Relaxed surfaces of CaS (Fm-3m)

Miller indices refer to the conventional cell with roughly a = 5.7 Å. A slab's termination, or an adsorbate's site, needn't be the most stable one. Unless it was free, the lattice is the bulk crystal's, which may come from another functional.

A (100) slab (5 Ca and 5 S atoms), relaxed in r2SCAN:
10
Lattice="4.0276 0 0 0 4.0276 0 0 0 26.4118" pbc="T T F"
S 0 0 7.485
Ca 2.014 2.014 7.583
Ca 0 0 10.343
S 2.014 2.014 10.366
S 0 0 13.206
Ca 2.014 2.014 13.206
S 2.014 2.014 16.045
Ca 0 0 16.069
Ca 2.014 2.014 18.829
S 0 0 18.927
